Relaxed structures from a DFT study of N in place of O at the 180° domain wall on (010) in polar orthorhombic (Pca21) HfO2

They can include metastable forms and reference structures, such as a clean host or a free molecule. Learned potentials proposed many of the starting structures, and made any amorphous part.

The defect with the wall at one place (Hf56NO111, charge -1), relaxed in r2SCAN+rVV10:
168
Lattice="5.0433 5.2312 0 -5.0433 5.2312 0 0.0001 0.0002 35.0619" pbc="T T T"
O -1.281 1.367 0.232
O -3.803 6.475 0.233
O 1.24 6.475 0.233
O -1.281 6.598 0.232
Hf 0.02 2.794 1.153
Hf -2.501 5.05 1.154
Hf 2.542 5.05 1.154
Hf 0.02 8.025 1.153
O -3.148 3.28 2.114
O 1.895 3.28 2.114
O -0.626 4.566 2.113
O -0.626 9.797 2.113
O -0.617 1.948 2.885
O -3.138 5.9 2.885
O 1.905 5.9 2.885
O -0.617 7.179 2.885
Hf 0.04 0.176 3.845
Hf 0.04 5.407 3.845
Hf -2.481 7.673 3.845
Hf 2.562 7.673 3.845
O -1.22 3.853 4.788
O -3.742 3.998 4.788
O 1.302 3.997 4.788
O -1.22 9.084 4.788
O 1.297 1.381 5.214
O -1.224 6.47 5.215
O 3.819 6.47 5.215
O 1.297 6.612 5.214
Hf 0.041 2.794 6.172
Hf -2.481 5.059 6.172
Hf 2.562 5.058 6.173
Hf 0.041 8.025 6.172
O -3.138 3.285 7.118
O 1.905 3.285 7.118
O -0.616 4.569 7.118
O -0.616 9.8 7.118
O -0.633 1.953 7.889
O -3.154 5.903 7.889
O 1.89 5.903 7.889
O -0.633 7.184 7.889
Hf 0.015 0.185 8.863
Hf 0.015 5.415 8.862
Hf -2.507 7.673 8.864
Hf 2.537 7.673 8.863
O 1.233 3.866 9.771
O -1.289 3.993 9.77
O 3.755 3.993 9.77
O 1.233 9.097 9.77
O 1.264 1.371 10.224
O -1.257 6.488 10.224
O 3.786 6.488 10.225
O 1.264 6.602 10.224
Hf -0.033 2.803 11.174
Hf -2.552 5.058 11.174
Hf 2.489 5.059 11.174
Hf -0.031 8.033 11.171
O -1.907 3.285 12.108
O 3.14 3.288 12.106
O 0.615 4.577 12.107
O 0.617 9.806 12.107
O 0.62 1.95 12.875
O -1.9 5.915 12.873
O 3.139 5.913 12.877
O 0.62 7.183 12.877
Hf -0.04 0.18 13.861
Hf -0.037 5.417 13.866
Hf -2.558 7.681 13.862
Hf 2.477 7.682 13.869
O 1.217 3.857 14.78
O -1.312 4.012 14.783
O 3.737 4.01 14.787
O 1.209 9.087 14.794
O -1.288 1.391 15.207
O -3.807 6.468 15.197
O 1.233 6.474 15.211
O -1.287 6.627 15.204
Hf -0.031 2.798 16.178
Hf -2.557 5.069 16.197
Hf 2.49 5.061 16.204
Hf -0.047 8.039 16.209
O -1.867 3.305 17.135
O 3.165 3.308 17.14
O 0.642 4.565 17.124
O -4.37 4.552 17.16
O 0.666 1.933 17.833
O -1.832 5.931 17.865
O 3.174 5.933 17.882
O 0.67 7.167 17.88
Hf 0.002 0.202 18.911
Hf -0.008 5.412 18.868
Hf -2.566 7.643 18.922
Hf 2.504 7.681 18.866
O 1.248 3.902 19.791
O -1.273 3.99 19.799
O 3.772 3.996 19.845
O 1.241 9.057 19.83
O -1.317 1.384 20.238
N -3.801 6.485 20.241
O 1.247 6.472 20.242
O -1.232 6.602 20.234
Hf 0.009 2.758 21.157
Hf -2.557 5.087 21.154
Hf 2.503 5.058 21.183
Hf -0.008 8.02 21.193
O -1.87 3.277 22.173
O 0.681 4.53 22.176
O -1.858 8.522 22.18
O 0.662 9.754 22.205
O 0.625 1.942 22.949
O -1.871 5.905 22.91
O 3.172 5.894 22.92
O 0.652 7.148 22.916
Hf 2.496 7.673 23.847
Hf -0.032 0.168 23.87
Hf -0.034 5.388 23.854
Hf -2.56 7.662 23.86
O 1.238 3.835 24.857
O -1.283 3.995 24.854
O 3.757 3.992 24.853
O 1.24 9.062 24.857
O -1.305 1.382 25.267
O -3.822 6.446 25.274
O 1.214 6.441 25.26
O -1.304 6.611 25.259
Hf -0.032 2.776 26.195
Hf -2.552 5.05 26.197
Hf 2.488 5.055 26.193
Hf -0.032 8.004 26.191
O -1.866 3.297 27.203
O 3.175 3.296 27.2
O 0.653 4.532 27.203
O 0.653 9.762 27.202
O 0.639 1.926 27.93
O -1.881 5.905 27.929
O 3.161 5.904 27.93
O 0.642 7.156 27.927
Hf -0.042 0.164 28.882
Hf -0.041 5.396 28.884
Hf -2.563 7.669 28.883
Hf 2.48 7.667 28.884
O 1.225 3.839 29.863
O -1.297 3.995 29.862
O 3.746 3.995 29.862
O 1.224 9.069 29.862
O -1.31 1.38 30.278
O -3.832 6.454 30.278
O 1.211 6.455 30.278
O -1.31 6.611 30.278
Hf -0.045 2.783 31.215
Hf -2.566 5.053 31.216
Hf 2.477 5.053 31.216
Hf -0.045 8.015 31.216
O -1.906 3.282 32.19
O 3.138 3.282 32.19
O 0.615 4.555 32.19
O 0.615 9.787 32.19
O 0.621 1.947 32.958
O -1.901 5.892 32.958
O 3.142 5.892 32.958
O 0.621 7.178 32.958
Hf -0.028 0.177 33.906
Hf -0.028 5.408 33.906
Hf -2.549 7.664 33.907
Hf 2.494 7.664 33.907
O -1.25 3.862 34.841
O -3.772 3.98 34.841
O 1.272 3.98 34.841
O -1.25 9.093 34.841

The defect with the wall at one place (Hf56NO111, charge -1), relaxed in r2SCAN+rVV10:
168
Lattice="5.0433 5.2312 0 -5.0433 5.2312 0 0.0001 0.0002 35.0619" pbc="T T T"
O -1.204 1.359 0.215
O -3.725 6.477 0.216
O 1.318 6.476 0.215
O -1.204 6.59 0.216
Hf 0.091 2.79 1.165
Hf -2.428 5.044 1.166
Hf 2.614 5.045 1.163
Hf 0.093 8.02 1.166
O -3.076 3.27 2.098
O 1.965 3.272 2.098
O -0.554 4.562 2.1
O -0.558 9.791 2.098
O -0.562 1.933 2.865
O -3.081 5.897 2.866
O 1.962 5.896 2.868
O -0.557 7.165 2.869
Hf 0.097 0.166 3.854
Hf 0.105 5.396 3.86
Hf -2.421 7.667 3.853
Hf 2.619 7.662 3.858
O -1.149 3.835 4.774
O -3.678 3.99 4.771
O 1.372 3.991 4.786
O -1.155 9.068 4.779
O -1.175 1.221 5.196
O -1.174 6.456 5.199
O -3.697 6.611 5.188
O 1.349 6.605 5.203
Hf 0.096 2.779 6.188
Hf -2.43 5.049 6.169
Hf 2.629 5.04 6.201
Hf 0.092 8.018 6.196
O -3.103 3.282 7.116
O -0.594 4.543 7.126
O -0.583 9.771 7.131
O 1.909 3.295 7.152
O -3.128 5.914 7.825
O -0.629 1.917 7.857
O 1.912 5.911 7.872
O -0.592 7.146 7.873
Hf 0.104 0.204 8.914
Hf 0.078 5.398 8.857
Hf -2.463 7.645 8.903
Hf 2.59 7.667 8.859
O -3.709 3.946 9.783
O -1.188 3.857 9.791
O 1.341 4.022 9.822
O -1.189 9.083 9.836
O -1.144 6.463 10.229
O 3.814 6.476 10.226
N -3.704 6.594 10.233
O 1.335 6.606 10.233
Hf 0.096 2.76 11.145
Hf -2.471 5.089 11.148
Hf 2.59 5.058 11.185
Hf 0.079 8.02 11.175
O -3.141 3.317 12.167
O 1.922 3.324 12.196
O -0.591 4.57 12.165
O -0.602 9.788 12.171
O -0.59 1.942 12.902
O -3.086 5.906 12.94
O 1.931 5.93 12.907
O -0.589 7.185 12.911
Hf 0.086 5.405 13.839
Hf 2.617 7.691 13.845
Hf 0.099 0.185 13.852
Hf -2.429 7.68 13.861
O -1.177 3.852 14.845
O -3.698 4.012 14.848
O 1.343 4.016 14.848
O -1.175 9.087 14.844
O -1.156 1.236 15.251
O -1.156 6.465 15.258
O -3.683 6.633 15.265
O 1.369 6.637 15.252
Hf 0.091 2.797 16.188
Hf -2.429 5.072 16.186
Hf 2.614 5.075 16.182
Hf 0.095 8.024 16.184
O -3.114 3.315 17.194
O 1.929 3.316 17.193
O -0.595 4.551 17.194
O -0.593 9.783 17.191
O -0.58 1.942 17.92
O -3.1 5.921 17.921
O 1.941 5.922 17.919
O -0.578 7.175 17.921
Hf 0.103 0.179 18.874
Hf 0.103 5.412 18.875
Hf -2.419 7.684 18.874
Hf 2.624 7.683 18.875
O -1.163 3.852 19.853
O -3.685 4.009 19.854
O 1.358 4.009 19.853
O -1.163 9.083 19.853
O -1.15 1.236 20.269
O -1.15 6.468 20.269
O -3.672 6.624 20.269
O 1.372 6.624 20.269
Hf 0.106 2.795 21.207
Hf -2.416 5.064 21.207
Hf 2.628 5.064 21.207
Hf 0.106 8.026 21.208
O -3.076 3.292 22.181
O 1.968 3.292 22.181
O -0.555 4.565 22.181
O -0.555 9.796 22.181
O -0.559 1.955 22.949
O -3.082 5.901 22.949
O 1.962 5.901 22.949
O -0.559 7.187 22.949
Hf 0.089 0.184 23.898
Hf 0.089 5.415 23.898
Hf -2.433 7.671 23.898
Hf 2.61 7.671 23.898
O 1.311 3.867 24.832
O -1.21 3.986 24.833
O 3.833 3.986 24.833
O 1.311 9.099 24.832
O -1.18 1.249 25.285
O -1.18 6.48 25.285
O -3.701 6.603 25.286
O 1.342 6.603 25.286
Hf 0.041 2.798 26.208
Hf -2.481 5.053 26.207
Hf 2.562 5.054 26.207
Hf 0.041 8.029 26.208
O -1.835 3.282 27.167
O -4.356 4.567 27.167
O 0.688 4.567 27.167
O -1.835 8.513 27.167
O 0.678 1.948 27.938
O -1.843 5.9 27.938
O 3.2 5.9 27.938
O 0.677 7.179 27.938
Hf 0.021 0.175 28.899
Hf 0.021 5.406 28.899
Hf -2.501 7.672 28.898
Hf 2.542 7.672 28.898
O 1.281 3.85 29.841
O -1.24 3.995 29.841
O 3.803 3.995 29.841
O 1.281 9.082 29.841
O -1.236 1.378 30.268
O -3.758 6.466 30.268
O 1.286 6.466 30.268
O -1.236 6.609 30.268
Hf 0.021 2.789 31.226
Hf -2.501 5.053 31.225
Hf 2.542 5.053 31.226
Hf 0.02 8.021 31.226
O -1.845 3.279 32.171
O -4.366 4.562 32.172
O 0.677 4.563 32.171
O -1.845 8.51 32.171
O 0.693 1.945 32.943
O -1.828 5.895 32.943
O 3.215 5.895 32.942
O 0.693 7.176 32.943
Hf 0.046 0.175 33.918
Hf 0.045 5.406 33.917
Hf -2.476 7.663 33.917
Hf 2.567 7.663 33.916
O -1.172 3.855 34.824
O -3.694 3.982 34.825
O 1.349 3.982 34.824
O -1.173 9.086 34.824

The defect with the wall at one place (Hf56NO111, charge -1), relaxed in r2SCAN+rVV10:
168
Lattice="5.0433 5.2312 0 -5.0433 5.2312 0 0.0001 0.0002 35.0619" pbc="T T T"
O -1.268 1.369 0.225
O -3.79 6.481 0.226
O 1.253 6.481 0.226
O -1.268 6.601 0.225
Hf 0.031 2.799 1.161
Hf -2.491 5.054 1.162
Hf 2.553 5.054 1.161
Hf 0.031 8.03 1.161
O -3.137 3.283 2.107
O 1.906 3.283 2.107
O -0.615 4.571 2.107
O -0.614 9.803 2.107
O -0.611 1.949 2.878
O -3.132 5.906 2.878
O 1.911 5.906 2.878
O -0.611 7.18 2.878
Hf 0.047 0.179 3.853
Hf 0.047 5.41 3.852
Hf -2.475 7.678 3.853
Hf 2.569 7.677 3.853
O -1.208 3.855 4.783
O -3.729 4.002 4.782
O 1.313 4.003 4.782
O -1.209 9.088 4.781
O 1.3 1.384 5.208
O -1.221 6.474 5.208
O 3.823 6.474 5.209
O 1.301 6.616 5.208
Hf 0.049 2.799 6.182
Hf -2.471 5.061 6.18
Hf 2.57 5.062 6.181
Hf 0.049 8.031 6.178
O -3.131 3.288 7.116
O 1.916 3.286 7.11
O -0.605 4.575 7.113
O -0.608 9.806 7.111
O -0.632 1.955 7.886
O -3.151 5.91 7.88
O 1.893 5.91 7.884
O -0.629 7.185 7.881
Hf 0.019 0.187 8.868
Hf 0.022 5.422 8.873
Hf -2.498 7.676 8.869
Hf 2.536 7.676 8.876
O 1.24 3.868 9.758
O -1.289 4 9.76
O 3.762 3.997 9.764
O 1.234 9.102 9.771
O 1.269 1.369 10.212
O -1.254 6.495 10.219
O 3.789 6.49 10.224
O 1.265 6.607 10.225
Hf -0.023 2.805 11.163
Hf -2.547 5.061 11.181
Hf 2.499 5.051 11.19
Hf -0.034 8.047 11.192
O -1.892 3.286 12.099
O 3.142 3.289 12.103
O -4.395 4.571 12.125
O 0.618 4.583 12.088
O 0.628 1.951 12.843
O -1.864 5.914 12.871
O 3.138 5.914 12.889
O 0.638 7.183 12.887
Hf -0.006 0.206 13.899
Hf -0.016 5.415 13.853
Hf -2.574 7.64 13.909
Hf 2.496 7.678 13.853
O 1.242 3.907 14.77
O -1.278 3.985 14.778
O 3.767 3.99 14.826
O 1.236 9.062 14.81
O -1.321 1.381 15.227
N -3.805 6.488 15.23
O 1.243 6.476 15.232
O -1.236 6.599 15.223
Hf 0.004 2.76 16.14
Hf -2.56 5.088 16.136
Hf 2.499 5.057 16.166
Hf -0.012 8.022 16.176
O -1.878 3.278 17.154
O 0.674 4.532 17.156
O -1.865 8.521 17.162
O 0.654 9.756 17.186
O 0.617 1.944 17.933
O -1.878 5.904 17.895
O 3.164 5.892 17.904
O 0.644 7.151 17.901
Hf -0.038 5.389 18.837
Hf -2.565 7.663 18.843
Hf 2.491 7.673 18.83
Hf -0.036 0.168 18.852
O 1.234 3.836 19.839
O -1.287 3.995 19.836
O 3.754 3.992 19.836
O 1.236 9.064 19.839
O -1.309 1.383 20.249
O 1.21 6.442 20.243
O -1.308 6.612 20.242
O -3.826 6.446 20.256
Hf -0.035 2.776 21.177
Hf -2.554 5.051 21.179
Hf 2.486 5.056 21.175
Hf -0.034 8.004 21.173
O -1.865 3.299 22.187
O 3.176 3.299 22.185
O 0.654 4.531 22.187
O 0.655 9.761 22.186
O 0.639 1.926 22.91
O -1.881 5.907 22.909
O 3.161 5.906 22.91
O 0.641 7.156 22.908
Hf -0.045 0.164 23.864
Hf -0.044 5.396 23.866
Hf -2.566 7.67 23.865
Hf 2.477 7.669 23.866
O 1.222 3.834 24.851
O -1.3 4.001 24.851
O 3.743 4.001 24.851
O 1.222 9.065 24.851
O -1.313 1.388 25.257
O -3.835 6.448 25.256
O 1.209 6.448 25.257
O -1.313 6.619 25.256
Hf -0.043 2.78 26.201
Hf -2.565 5.057 26.202
Hf 2.479 5.057 26.203
Hf -0.043 8.011 26.202
O -1.878 3.3 27.197
O 3.166 3.3 27.197
O 0.643 4.539 27.197
O 0.643 9.77 27.196
O 0.64 1.928 27.922
O -1.882 5.912 27.921
O 3.161 5.912 27.922
O 0.64 7.159 27.921
Hf -0.043 0.169 28.891
Hf -0.043 5.4 28.891
Hf -2.565 7.673 28.891
Hf 2.479 7.673 28.892
O 1.22 3.842 29.856
O -1.302 4.001 29.856
O 3.741 4.001 29.856
O 1.22 9.073 29.856
O -1.306 1.384 30.271
O -3.828 6.459 30.271
O 1.215 6.46 30.271
O -1.306 6.615 30.271
Hf -0.045 2.788 31.223
Hf -2.566 5.057 31.224
Hf 2.477 5.057 31.224
Hf -0.045 8.02 31.223
O -1.905 3.285 32.184
O 3.139 3.285 32.184
O 0.616 4.562 32.183
O 0.616 9.793 32.184
O 0.63 1.949 32.951
O -1.892 5.899 32.951
O 3.151 5.899 32.951
O 0.63 7.18 32.951
Hf -0.018 0.18 33.914
Hf -0.019 5.412 33.914
Hf -2.54 7.668 33.914
Hf 2.503 7.668 33.914
O -1.238 3.864 34.835
O -3.759 3.987 34.834
O 1.284 3.987 34.834
O -1.238 9.095 34.835

The defect with the wall at one place (Hf56NO111, charge -1), relaxed in r2SCAN+rVV10:
168
Lattice="5.0433 5.2312 0 -5.0433 5.2312 0 0.0001 0.0002 35.0619" pbc="T T T"
O -1.265 1.366 0.225
O -3.786 6.479 0.225
O 1.257 6.479 0.225
O -1.264 6.598 0.225
Hf 0.036 2.795 1.16
Hf -2.486 5.05 1.16
Hf 2.557 5.05 1.16
Hf 0.036 8.026 1.16
O -3.133 3.279 2.108
O 1.911 3.279 2.108
O -0.611 4.566 2.108
O -0.611 9.797 2.108
O -0.605 1.943 2.876
O -3.126 5.902 2.876
O 1.916 5.902 2.876
O -0.605 7.174 2.876
Hf 0.057 0.172 3.851
Hf 0.057 5.403 3.851
Hf -2.465 7.673 3.851
Hf 2.579 7.673 3.851
O -1.197 3.844 4.787
O -3.719 4 4.788
O 1.324 4.001 4.787
O -1.197 9.076 4.787
O 1.31 1.384 5.204
O -1.211 6.461 5.204
O 3.832 6.46 5.203
O 1.311 6.615 5.204
Hf 0.056 2.788 6.183
Hf -2.463 5.057 6.184
Hf 2.578 5.058 6.181
Hf 0.058 8.018 6.183
O -3.143 3.294 7.135
O 1.898 3.295 7.134
O -0.62 4.551 7.136
O -0.624 9.78 7.134
O -0.638 1.923 7.862
O -3.157 5.92 7.863
O 1.886 5.919 7.865
O -0.634 7.156 7.865
Hf 0.047 0.171 8.87
Hf 0.054 5.402 8.876
Hf -2.471 7.678 8.869
Hf 2.569 7.672 8.875
O -1.196 3.84 9.791
O -3.724 4.002 9.791
O 1.326 4.003 9.8
O -1.201 9.073 9.795
O 1.301 1.386 10.203
O -1.218 6.467 10.214
O 3.825 6.462 10.211
O 1.304 6.613 10.219
Hf 0.057 2.792 11.203
Hf 2.588 5.046 11.214
Hf -2.47 5.057 11.187
Hf 0.052 8.031 11.212
O -3.13 3.284 12.126
O 1.889 3.291 12.146
O -0.614 4.567 12.124
O -0.605 9.794 12.13
O -0.656 1.944 12.889
O -3.153 5.917 12.854
O 1.888 5.912 12.901
O -0.622 7.171 12.905
Hf 0.053 0.223 13.925
Hf 0.029 5.416 13.871
Hf -2.513 7.655 13.919
Hf 2.543 7.67 13.88
O 1.26 3.921 14.791
O -1.271 3.987 14.78
O 3.783 3.992 14.824
O 1.25 9.08 14.792
N 1.279 1.373 15.25
O -1.199 6.485 15.258
O 3.76 6.496 15.25
O 1.28 6.601 15.257
Hf 0.004 2.779 16.147
Hf -2.56 5.097 16.142
Hf 2.502 5.054 16.175
Hf -0.007 8.036 16.176
O -1.912 3.273 17.139
O 3.164 3.287 17.156
O 0.652 4.555 17.155
O 0.626 9.784 17.165
O -1.908 5.899 17.918
O 3.137 5.891 17.928
O 0.615 7.174 17.921
O 0.592 1.964 17.951
Hf -0.047 5.403 18.846
Hf -2.573 7.669 18.849
Hf 2.482 7.679 18.834
Hf -0.046 0.18 18.856
O 1.228 3.85 19.84
O -1.293 3.998 19.835
O 3.748 3.996 19.836
O 1.229 9.08 19.835
O -1.313 6.618 20.25
O -1.312 1.388 20.257
O -3.83 6.458 20.262
O 1.206 6.455 20.251
Hf -0.039 2.784 21.18
Hf -2.559 5.059 21.18
Hf 2.482 5.063 21.177
Hf -0.038 8.014 21.175
O -1.872 3.306 22.188
O 3.171 3.306 22.186
O 0.648 4.539 22.188
O 0.649 9.769 22.187
O 0.633 1.934 22.914
O -1.887 5.912 22.913
O 3.155 5.911 22.914
O 0.635 7.164 22.912
Hf -0.048 0.17 23.866
Hf -0.048 5.402 23.868
Hf -2.57 7.675 23.866
Hf 2.473 7.674 23.867
O 1.22 3.84 24.852
O -1.302 4.005 24.852
O 3.741 4.005 24.852
O 1.219 9.071 24.851
O -1.315 1.392 25.259
O -3.837 6.453 25.258
O 1.207 6.453 25.258
O -1.315 6.624 25.258
Hf -0.045 2.784 26.203
Hf -2.567 5.061 26.203
Hf 2.477 5.061 26.203
Hf -0.045 8.015 26.203
O -1.879 3.303 27.197
O 3.164 3.303 27.197
O 0.642 4.542 27.197
O 0.642 9.773 27.197
O 0.639 1.931 27.923
O -1.882 5.914 27.923
O 3.161 5.914 27.923
O 0.639 7.162 27.923
Hf -0.043 0.171 28.892
Hf -0.043 5.402 28.892
Hf -2.564 7.674 28.892
Hf 2.479 7.674 28.892
O 1.221 3.844 29.856
O -1.301 4.001 29.856
O 3.742 4.001 29.856
O 1.221 9.075 29.856
O -1.306 1.385 30.271
O -3.827 6.46 30.272
O 1.216 6.461 30.271
O -1.306 6.616 30.272
Hf -0.043 2.788 31.223
Hf -2.565 5.057 31.223
Hf 2.479 5.057 31.223
Hf -0.043 8.02 31.223
O -1.903 3.285 32.184
O 3.141 3.285 32.184
O 0.619 4.561 32.184
O 0.619 9.792 32.184
O 0.633 1.948 32.951
O -1.889 5.897 32.951
O 3.155 5.897 32.951
O 0.633 7.179 32.951
Hf -0.015 0.179 33.914
Hf -0.015 5.41 33.914
Hf -2.536 7.666 33.914
Hf 2.507 7.666 33.914
O -1.233 3.861 34.834
O -3.755 3.984 34.834
O 1.288 3.984 34.834
O -1.233 9.092 34.834

The defect with the wall at one place (Hf56NO111, charge -1), relaxed in r2SCAN+rVV10:
168
Lattice="5.0433 5.2312 0 -5.0433 5.2312 0 0.0001 0.0002 35.0619" pbc="T T T"
O -1.212 1.365 0.221
O -3.733 6.478 0.221
O 1.31 6.478 0.221
O -1.212 6.596 0.221
Hf 0.087 2.793 1.158
Hf -2.434 5.048 1.157
Hf 2.609 5.048 1.157
Hf 0.087 8.024 1.158
O -3.082 3.277 2.105
O 1.962 3.277 2.105
O -0.561 4.563 2.105
O -0.561 9.794 2.105
O -0.555 1.939 2.873
O -3.077 5.899 2.873
O 1.966 5.899 2.873
O -0.555 7.17 2.873
Hf 0.107 0.167 3.849
Hf 0.106 5.399 3.849
Hf -2.415 7.669 3.848
Hf 2.628 7.669 3.848
O -1.148 3.839 4.785
O -3.67 3.996 4.785
O 1.373 3.996 4.785
O -1.148 9.071 4.785
O -1.163 1.224 5.2
O -1.162 6.455 5.201
O -3.684 6.611 5.201
O 1.36 6.611 5.201
Hf 0.104 2.781 6.181
Hf -2.415 5.051 6.182
Hf 2.626 5.052 6.18
Hf 0.106 8.011 6.182
O -3.097 3.288 7.134
O 1.944 3.29 7.134
O -0.574 4.544 7.136
O -0.579 9.772 7.134
O -0.592 1.915 7.859
O -3.112 5.914 7.86
O 1.932 5.912 7.862
O -0.588 7.148 7.862
Hf 0.094 0.162 8.868
Hf 0.102 5.392 8.875
Hf -2.424 7.67 8.867
Hf 2.616 7.665 8.873
O -1.147 3.828 9.795
O -3.676 3.997 9.792
O 1.375 3.998 9.806
O -1.153 9.061 9.799
O -1.173 1.217 10.208
O -1.173 6.452 10.21
O -3.696 6.614 10.2
O 1.35 6.608 10.215
Hf 0.1 2.779 11.207
Hf -2.427 5.049 11.187
Hf 2.633 5.039 11.218
Hf 0.096 8.017 11.213
O -3.098 3.281 12.133
O -0.59 4.543 12.143
O -0.578 9.771 12.149
O 1.914 3.294 12.168
O -3.126 5.916 12.842
O -0.626 1.915 12.874
O 1.915 5.912 12.888
O -0.59 7.144 12.889
Hf 0.108 0.204 13.931
Hf 0.081 5.398 13.875
Hf -2.459 7.645 13.921
Hf 2.594 7.666 13.877
O -3.705 3.942 14.794
O -1.183 3.86 14.802
O 1.347 4.017 14.831
O -1.184 9.086 14.847
O -1.138 6.47 15.248
O 3.82 6.482 15.246
N -3.698 6.588 15.253
O 1.341 6.598 15.254
Hf 0.106 2.763 16.158
Hf -2.459 5.086 16.162
Hf 2.599 5.054 16.197
Hf 0.089 8.024 16.189
O -3.102 3.298 17.157
O 1.962 3.306 17.187
O -0.547 4.589 17.154
O -0.565 9.805 17.163
O -0.561 1.96 17.936
O 1.961 5.91 17.945
O -0.56 7.203 17.947
O -3.059 5.886 17.974
Hf 0.092 0.194 18.866
Hf 0.081 5.412 18.852
Hf -2.434 7.671 18.876
Hf 2.61 7.682 18.861
O -3.73 3.877 19.824
O 1.312 3.877 19.826
O -1.208 3.985 19.823
O 3.837 3.991 19.823
O -1.177 1.256 20.274
O -1.175 6.482 20.282
O -3.702 6.613 20.288
O 1.348 6.616 20.276
Hf 0.04 2.805 21.178
Hf -2.481 5.061 21.174
Hf 2.561 5.065 21.171
Hf 0.042 8.032 21.174
O -1.83 3.296 22.163
O -4.35 4.568 22.163
O 0.692 4.57 22.163
O -1.831 8.526 22.16
O 0.667 1.96 22.933
O -1.854 5.904 22.931
O 3.191 5.905 22.928
O 0.668 7.189 22.93
Hf 0.01 0.182 23.864
Hf 0.009 5.414 23.866
Hf -2.511 7.679 23.863
Hf 2.532 7.678 23.865
O 1.279 3.855 24.842
O -1.242 4.005 24.842
O 3.801 4.005 24.841
O 1.279 9.085 24.842
O -1.254 1.394 25.258
O -3.775 6.465 25.259
O 1.269 6.465 25.259
O -1.254 6.626 25.258
Hf 0.016 2.791 26.197
Hf -2.506 5.066 26.197
Hf 2.537 5.066 26.197
Hf 0.016 8.023 26.197
O -1.823 3.307 27.19
O -4.344 4.549 27.19
O 0.699 4.548 27.19
O -1.823 8.538 27.19
O 0.693 1.937 27.919
O -1.828 5.917 27.919
O 3.215 5.917 27.919
O 0.693 7.168 27.919
Hf 0.013 0.175 28.887
Hf 0.013 5.406 28.887
Hf -2.508 7.678 28.886
Hf 2.535 7.678 28.886
O 1.276 3.847 29.851
O -1.245 4.004 29.851
O 3.798 4.004 29.851
O 1.276 9.078 29.851
O -1.25 1.387 30.267
O -3.771 6.464 30.267
O 1.272 6.464 30.266
O -1.25 6.618 30.267
Hf 0.012 2.791 31.219
Hf -2.51 5.059 31.218
Hf 2.533 5.059 31.218
Hf 0.012 8.022 31.219
O -1.849 3.286 32.179
O -4.37 4.562 32.179
O 0.674 4.562 32.179
O -1.849 8.517 32.178
O 0.686 1.949 32.946
O -1.835 5.898 32.946
O 3.208 5.898 32.946
O 0.686 7.18 32.946
Hf 0.038 0.178 33.91
Hf 0.038 5.41 33.91
Hf -2.483 7.666 33.909
Hf 2.56 7.666 33.909
O -1.181 3.86 34.83
O -3.703 3.983 34.831
O 1.34 3.983 34.831
O -1.181 9.091 34.83
